Relaxed structures from a DFT study of an ordered monolayer of the phosphonic acid C8H19O3P (R-PO(OH)2 → RPO3* + H2, R = octyl) on bare W(110)

They can include metastable forms, forms that only their symmetry keeps from distorting, and reference structures, such as a clean host or a free molecule. Many lattices were held, and may come from another functional. Learned potentials proposed many of the starting structures, and made any amorphous part.

A slab (8 C, 17 H, 3 O, 1 P and 12 W atoms), relaxed in rev-vdW-DF2 with the first 6 atoms held:
41
Lattice="0.9126 5.1624 0 -3.6504 2.5812 0 0 0 42" pbc="T T F"
W -1.825 1.291 1
W -2.738 3.872 1
W 0 3.872 1
W 0 0 3.235
W -0.913 2.581 3.235
W -1.825 5.162 3.235
W -1.825 1.29 5.469
W -2.738 3.871 5.468
W 0.002 3.871 5.485
W -0.913 2.592 7.73
W -1.815 5.154 7.692
W 0.905 5.159 7.725
O -0.748 2.775 9.764
O 0.779 4.944 9.75
O -1.89 5.213 9.761
P 0.561 3.478 10.249
C 0.507 3.558 12.042
H -2.82 2.746 12.137
H -0.463 4.029 12.286
H -3.185 5.104 12.426
H -1.029 6.417 12.463
C -1.987 6.936 12.657
C -2.187 7.156 14.158
H -1.905 3.792 14.273
H 0.486 5.073 14.319
H -1.023 2.32 14.695
H -2.264 6.178 14.674
C -2.001 2.829 14.813
C -2.26 3.107 16.294
H -3.236 3.62 16.401
H -1.052 4.9 16.408
H -2.368 2.146 16.834
H -0.197 3.427 16.87
C -1.171 3.946 16.961
C -1.45 4.251 18.434
H -2.423 4.77 18.519
H -1.135 0.891 18.552
H -1.566 3.302 18.989
H 0.617 4.574 19.062
C -0.354 5.096 19.085
H -0.587 5.326 20.137

A slab (8 C, 17 H, 3 O, 1 P and 12 W atoms), relaxed in rev-vdW-DF2 with the first 6 atoms held:
41
Lattice="0.9126 5.1624 0 -3.6504 2.5812 0 0 0 42" pbc="T T F"
W -1.825 1.291 1
W -2.738 3.872 1
W 0 3.872 1
W 0 0 3.235
W -0.913 2.581 3.235
W -1.825 5.162 3.235
W -2.74 3.872 5.486
W 0 3.873 5.468
W -0.914 6.452 5.468
W -3.64 2.585 7.732
W -0.923 2.59 7.688
W -1.824 5.153 7.731
O -0.849 2.539 9.744
O -3.521 2.806 9.77
O -1.99 4.972 9.766
P -3.303 4.277 10.248
C -3.304 4.301 12.043
H -1.809 1.487 12.145
H 0.435 2.786 12.319
H -2.384 3.8 12.394
H 0.001 5.172 12.482
C -0.912 1.1 12.664
C -0.998 1.4 14.162
H -0.986 2.499 14.308
H -2.232 6.348 14.321
H -0.088 1.023 14.67
H -1.333 4.884 14.737
C -1.325 5.987 14.845
C -1.416 6.359 16.325
H -2.323 2.301 16.422
H 0.087 3.552 16.49
H -0.505 6.008 16.849
H -2.648 4.692 16.944
C -2.653 5.797 17.024
C -2.755 6.198 18.497
H -2.769 7.302 18.571
H -1.265 3.364 18.685
H -1.842 5.871 19.029
H -0.324 1.937 19.168
C -0.339 3.04 19.188
H -0.401 3.353 20.242

A slab (8 C, 17 H, 3 O, 1 P and 12 W atoms), relaxed in rev-vdW-DF2 with the first 6 atoms held:
41
Lattice="0.9126 5.1624 0 -3.6504 2.5812 0 0 0 42" pbc="T T F"
W -1.825 1.291 1
W -2.738 3.872 1
W 0 3.872 1
W 0 0 3.235
W -0.913 2.581 3.235
W -1.825 5.162 3.235
W -2.738 3.873 5.468
W -0.001 3.872 5.468
W -0.915 6.454 5.486
W -0.011 0.009 7.69
W -0.913 2.571 7.726
W -1.817 5.166 7.733
O -1.076 2.381 9.753
O -3.581 2.541 9.751
O -1.702 5.386 9.772
P -2.387 1.693 10.253
C -2.356 1.71 12.058
H -1.39 3.65 12.127
H -0.31 2.296 12.448
H -1.261 5.84 12.403
H -2.467 7.14 12.374
C -1.327 2.68 12.654
C -1.536 2.878 14.156
H -2.531 3.339 14.324
H -0.383 4.706 14.283
H -1.575 1.893 14.661
H 0.527 3.251 14.7
C -0.461 3.739 14.818
C -0.728 4.007 16.299
H -0.447 0.646 16.425
H -1.708 4.511 16.407
H -0.828 3.042 16.834
H -2.318 6.92 16.876
C 0.354 4.851 16.972
C 0.076 5.144 18.447
H -0.901 5.656 18.537
H -3.274 4.371 18.576
H -0.034 4.19 18.996
H -2.422 2.895 19.069
C -3.396 3.409 19.101
H 0.025 1.048 20.155

A slab (16 C, 34 H, 6 O, 2 P and 28 W atoms), relaxed in rev-vdW-DF2 with the first 14 atoms held:
86
Lattice="-9.1259 2.5812 0 -0.9126 -5.1624 0 0 0 42" pbc="T T F"
W -2.738 -3.872 1
W -9.126 -1.291 1
W -6.388 -1.291 1
W -3.65 -1.291 1
W -0.913 -1.291 1
W -7.301 1.291 1
W -4.563 1.291 1
W -7.301 -2.581 3.235
W -4.563 -2.581 3.235
W -1.825 -2.581 3.235
W -8.213 0 3.235
W -5.476 0 3.235
W -2.738 0 3.235
W 0 0 3.235
W -5.47 -3.873 5.483
W -2.744 -3.871 5.482
W -9.127 -1.288 5.468
W -6.367 -1.306 5.48
W -3.651 -1.291 5.5
W -0.933 -1.274 5.481
W -7.302 1.286 5.466
W -8.214 0.001 7.56
W -7.308 -2.565 7.707
W -1.807 -2.59 7.722
W -5.494 0.011 7.727
W -9.121 2.565 7.716
W -4.539 -2.594 7.754
W -2.763 0.012 7.754
O -7.246 -2.266 9.723
O -4.708 -2.487 9.83
O -1.552 -2.419 9.761
O -0.064 -0.293 9.76
O -5.739 -0.159 9.781
O -2.608 -0.1 9.829
P -5.924 -1.631 10.271
P -1.386 -0.948 10.269
H -7.517 -3.288 11.977
H -2.877 -2.523 11.951
C -6.176 -1.594 12.051
C -1.251 -1.088 12.057
H -0.325 -1.674 12.211
H -6.919 -0.788 12.196
H -5.25 -1.266 12.547
H -1.077 -0.088 12.488
H -5.913 -3.677 12.611
C -6.71 -2.911 12.631
C -2.457 -1.805 12.68
H -3.25 -1.061 12.873
H -3.729 -3.975 13.718
H -1.304 -3.268 13.777
C -2.128 -2.552 13.974
H -8.026 -1.942 14.041
H -7.725 0.786 14.025
C -7.241 -2.724 14.053
C -3.342 -3.308 14.513
H -4.157 -2.587 14.719
H -6.438 -2.332 14.707
H -1.746 -1.85 14.74
H -6.131 0.37 14.669
C -6.904 1.163 14.667
H -3.761 -0.384 15.452
H -1.342 0.313 15.575
C -3.073 -4.129 15.773
H -8.877 -0.241 16.09
C -7.427 1.366 16.088
H -8.185 2.174 16.089
C -3.398 0.281 16.26
H -4.216 1.005 16.444
H -2.705 -3.465 16.578
H -7.279 -0.711 16.678
C -8.026 0.105 16.709
H -6.601 1.733 16.731
H -4.82 -1.928 17.2
H -2.357 -1.276 17.335
C -3.165 -0.545 17.524
C -4.423 -1.274 17.995
H -0.824 -3.905 18.181
C -8.497 0.304 18.151
H -9.243 1.119 18.182
H -5.219 -0.557 18.259
H -2.793 0.117 18.329
H -8.344 -1.777 18.785
C -9.087 -0.964 18.766
H -7.645 0.653 18.765
H -4.228 -1.901 18.879
H -9.428 -0.796 19.799

A slab (16 C, 34 H, 6 O, 2 P and 28 W atoms), relaxed in rev-vdW-DF2 with the first 14 atoms held:
86
Lattice="4.563 10.3248 0 -3.6504 2.5812 0 0 0 42" pbc="T T F"
W -1.825 1.291 1
W -2.738 3.872 1
W 0 3.872 1
W -0.913 6.453 1
W 1.825 6.453 1
W 0.913 9.034 1
W 3.65 9.034 1
W 0 0 3.235
W -0.913 2.581 3.235
W -1.825 5.162 3.235
W 0.913 5.162 3.235
W 0 7.744 3.235
W 2.738 7.744 3.235
W 1.825 10.325 3.235
W -1.822 1.288 5.431
W -2.741 3.868 5.48
W -0.003 3.872 5.496
W -0.913 6.453 5.475
W 1.826 6.455 5.48
W 0.912 9.038 5.499
W 3.651 9.037 5.485
W -3.649 2.58 7.584
W -0.921 2.559 7.736
W 0.913 5.147 7.737
W -1.843 5.162 7.702
W 0.008 7.753 7.733
W 2.732 7.762 7.717
W 1.847 10.338 7.747
O -1.769 5.111 9.74
O -0.801 2.795 9.774
O 0.737 4.956 9.797
O 2.816 7.697 9.77
O 0.148 7.967 9.775
O 1.669 10.146 9.792
P -0.578 4.266 10.26
P 0.363 9.43 10.269
H -2.865 3.976 11.867
C -0.716 4.225 12.05
C 0.37 9.419 12.066
H -1.991 2.477 12.175
H 1.873 6.564 12.185
H -0.681 5.273 12.397
H -0.853 7.661 12.372
H 1.306 8.931 12.394
H 0.427 10.478 12.381
C -2.035 3.544 12.458
H 0.162 3.707 12.472
C -0.866 8.73 12.655
H -0.832 0.846 13.706
C -2.346 3.682 13.948
H 0.948 12.261 14.097
H -2.386 4.756 14.219
C 2.7 6.296 14.176
C -0.017 0.436 14.336
H 0.556 6.057 14.267
H 2.7 7.373 14.438
H -1.522 3.25 14.548
H 1.458 4.556 14.506
H -0.042 8.45 14.646
C 1.454 5.635 14.761
H 2.051 10.676 15.571
C -0.375 0.613 15.812
H -0.426 1.694 16.047
H 2.919 9.192 15.982
C 2.867 10.276 16.205
H -0.843 5.542 16.28
C 1.306 5.794 16.273
H -3.209 2.787 16.439
H 1.297 6.872 16.527
H 0.06 4.052 16.571
C 0.038 5.133 16.814
H 2.193 5.369 16.782
H 0.353 10.186 17.438
C 2.504 10.472 17.679
H 1.23 8.717 17.924
H 2.455 11.555 17.896
C 1.181 9.81 18.063
H -2.319 4.967 18.324
C -0.162 5.307 18.32
H 3.319 10.072 18.31
H -1.352 3.508 18.642
H -0.221 6.386 18.557
C -1.413 4.594 18.832
H 0.729 4.925 18.852
H 0.92 10.001 19.116
H -1.551 4.736 19.915

A slab (16 C, 34 H, 6 O, 2 P and 28 W atoms), relaxed in rev-vdW-DF2 with the first 14 atoms held:
86
Lattice="-9.1259 2.5812 0 -0.9126 -5.1624 0 0 0 42" pbc="T T F"
W -2.738 -3.872 1
W -9.126 -1.291 1
W -6.388 -1.291 1
W -3.65 -1.291 1
W -0.913 -1.291 1
W -7.301 1.291 1
W -4.563 1.291 1
W -7.301 -2.581 3.235
W -4.563 -2.581 3.235
W -1.825 -2.581 3.235
W -8.213 0 3.235
W -5.476 0 3.235
W -2.738 0 3.235
W 0 0 3.235
W -2.749 -3.864 5.483
W -9.114 -1.283 5.472
W -6.38 -1.301 5.471
W -3.656 -1.28 5.494
W -0.92 -1.288 5.487
W -7.295 1.281 5.483
W -4.574 1.294 5.496
W -10.026 -2.528 7.636
W -4.555 -2.659 7.719
W -7.333 -2.561 7.742
W -1.824 -2.566 7.684
W -8.195 -0.019 7.652
W -5.505 -0.011 7.74
W -2.752 -0.033 7.673
O -9.449 0.011 9.442
O -2.363 -1.143 9.534
O -4.669 -2.908 9.801
O -7.206 -2.625 9.812
O -0.056 -0.054 9.813
O -5.327 0.18 9.795
P -0.91 -1.277 10.141
P -6.023 -3.511 10.281
H -9.217 -1.008 11.67
C -1.063 -1.662 11.893
H -2.105 -2.011 12.01
H -4.169 -0.377 11.982
C -6.019 -3.589 12.079
C -9.217 -0.168 12.387
H -8.183 0.224 12.399
H -6.143 1.316 12.362
H -5.815 -2.579 12.476
H -0.967 -0.723 12.467
H -4.01 -4.259 12.574
C -4.134 0.519 12.63
H -8.739 -2.631 13.532
H -1.544 -3.59 13.742
C -9.614 -0.669 13.777
H -3.626 -1.859 13.909
H -5.543 -0.207 14.087
C -4.483 0.119 14.064
C -8.744 -1.818 14.285
H -7.691 -1.48 14.371
H -0.467 -2.417 14.506
C -3.614 -1.008 14.619
H -2.558 -0.675 14.676
H -4.426 1.001 14.732
H -7.407 0.831 15.421
H -0.226 -0.139 15.529
C -9.217 -2.371 15.63
H -3.209 -3.475 15.834
H -5.129 -1.83 15.918
C -4.074 -1.496 15.992
C -7.445 1.648 16.168
H -7.311 -3.166 16.286
H -9.247 -1.553 16.374
C -3.226 -2.635 16.556
H -2.174 -2.299 16.649
H -4.076 -0.649 16.704
H -7.034 -0.883 17.308
H -8.991 0.746 17.377
C -7.946 1.091 17.501
H -4.764 -3.489 17.809
H -1.907 0.034 17.78
C -3.717 -3.143 17.912
C -7.086 -0.055 18.034
H -6.053 0.281 18.224
H -7.984 1.907 18.246
C -2.852 -4.271 18.473
H -1.813 -3.933 18.625
H -3.744 -2.301 18.628
H -7.485 -0.459 18.978
H -2.318 0.528 19.44

A slab (8 C, 17 H, 3 O, 1 P and 16 W atoms), relaxed in rev-vdW-DF2 with the first 8 atoms held:
45
Lattice="-5.4756 0 0 -0.9126 -5.1624 0 0 0 42" pbc="T T F"
W -5.476 -3.872 1
W -2.738 -3.872 1
W -3.65 -1.291 1
W -0.913 -1.291 1
W -4.563 -2.581 3.235
W -1.825 -2.581 3.235
W -2.738 0 3.235
W 0 0 3.235
W -5.473 -3.866 5.481
W -2.726 -3.887 5.474
W -3.65 -1.288 5.489
W -0.931 -1.276 5.492
W -4.539 -2.593 7.584
W -1.812 -2.589 7.734
W -5.469 -0.014 7.744
W -3.695 -5.139 7.763
O -1.665 -2.399 9.775
O -0.105 -0.316 9.781
O -2.639 -0.056 9.848
P -1.444 -0.937 10.293
H -5.77 -3.005 11.766
H -4.663 -1.662 12.06
C -1.282 -1.101 12.077
C -5.625 -2.1 12.384
H -2.248 -1.469 12.466
H -1.096 -0.107 12.518
H -4.774 -4.477 13.41
H -3.527 -3.282 13.779
C -5.552 -2.512 13.853
C -4.534 -3.631 14.085
H -1.075 -2.86 14.185
H -5.307 -1.639 14.488
H -2.835 -0.948 15.071
H -2.478 -4.938 15.441
C -4.485 -4.128 15.529
C -2.579 -0.107 15.745
H -5.496 -4.464 15.833
H -4.232 -3.286 16.203
H -1.796 -2.617 16.748
H -0.52 -1.444 17.133
C -2.535 -0.611 17.188
C -1.545 -1.757 17.391
H -3.549 -0.937 17.488
H -3.189 -4.933 17.859
H -1.536 -2.109 18.434

A slab (8 C, 17 H, 3 O, 1 P and 16 W atoms), relaxed in rev-vdW-DF2 with the first 8 atoms held:
45
Lattice="5.4756 0 0 -1.8252 5.1624 0 0 0 42" pbc="T T F"
W 0.913 1.291 1
W 3.65 1.291 1
W 0 3.872 1
W 2.738 3.872 1
W 0 0 3.235
W 2.738 0 3.235
W -0.913 2.581 3.235
W 1.825 2.581 3.235
W 0.929 1.279 5.457
W 3.649 1.291 5.494
W -0.001 3.873 5.494
W 2.719 3.886 5.491
W -0.885 2.562 7.583
W 1.84 2.58 7.732
W -1.821 5.152 7.736
W 2.698 0.024 7.774
O 2.056 2.771 9.776
O 3.533 4.913 9.793
O 0.998 5.085 9.834
P 2.217 4.239 10.289
H 4.01 2.758 11.69
C 2.327 4.09 12.076
H 1.492 3.433 12.376
C 3.683 3.471 12.472
H -1.027 4.267 12.492
H 2.166 5.075 12.545
H -0.048 1.595 13.369
H 2.904 1.898 13.724
C 3.634 2.727 13.807
C -0.479 2.165 14.218
H 0.222 3.003 14.402
H 3.25 3.392 14.604
H 1.268 0.153 15
H 4.246 0.427 15.261
C 4.943 1.266 15.453
C 0.833 0.709 15.856
H 1.53 1.546 16.056
H 4.51 1.829 16.302
H 0.775 3.839 16.614
H 3.729 4.125 16.883
C -1.042 4.954 17.08
C 0.328 4.391 17.458
H 2.854 0.035 17.73
H 0.361 0.351 17.936
H 0.264 3.699 18.313

A slab (8 C, 17 H, 3 O, 1 P and 16 W atoms), relaxed in rev-vdW-DF2 with the first 8 atoms held:
45
Lattice="5.4756 0 0 -1.8252 5.1624 0 0 0 42" pbc="T T F"
W 0.913 1.291 1
W 3.65 1.291 1
W 0 3.872 1
W 2.738 3.872 1
W 0 0 3.235
W 2.738 0 3.235
W -0.913 2.581 3.235
W 1.825 2.581 3.235
W 0.918 1.292 5.499
W 3.647 1.288 5.496
W 0.006 3.88 5.459
W 2.735 3.876 5.5
W 3.658 5.112 7.648
W -0.888 2.619 7.683
W 1.784 2.556 7.665
W 0.888 5.141 7.73
O 2.369 5.105 9.459
O 2.172 1.401 9.581
O 4.505 2.472 9.86
P 3.63 1.255 10.164
H 3.601 4.873 11.581
C 3.6 0.838 11.911
H 2.847 0.035 12.007
C 4.983 0.341 12.375
H 0.187 1.205 12.498
H 3.243 1.704 12.496
H -0.597 3.556 13.227
H 2.379 3.846 13.515
C 3.089 4.684 13.664
C -1.026 4.124 14.078
H -0.325 4.961 14.267
H 4.493 0.132 14.486
H 0.711 2.097 14.874
H 3.69 2.385 15.117
C -1.086 3.222 15.31
C 0.275 2.662 15.723
H 0.974 3.499 15.918
H 3.955 3.786 16.158
H 2.048 0.648 16.531
H 4.997 0.92 16.76
C 0.217 1.758 16.955
C 1.587 1.213 17.359
H 2.276 2.032 17.623
H -0.221 2.325 17.798
H 1.518 0.539 18.227
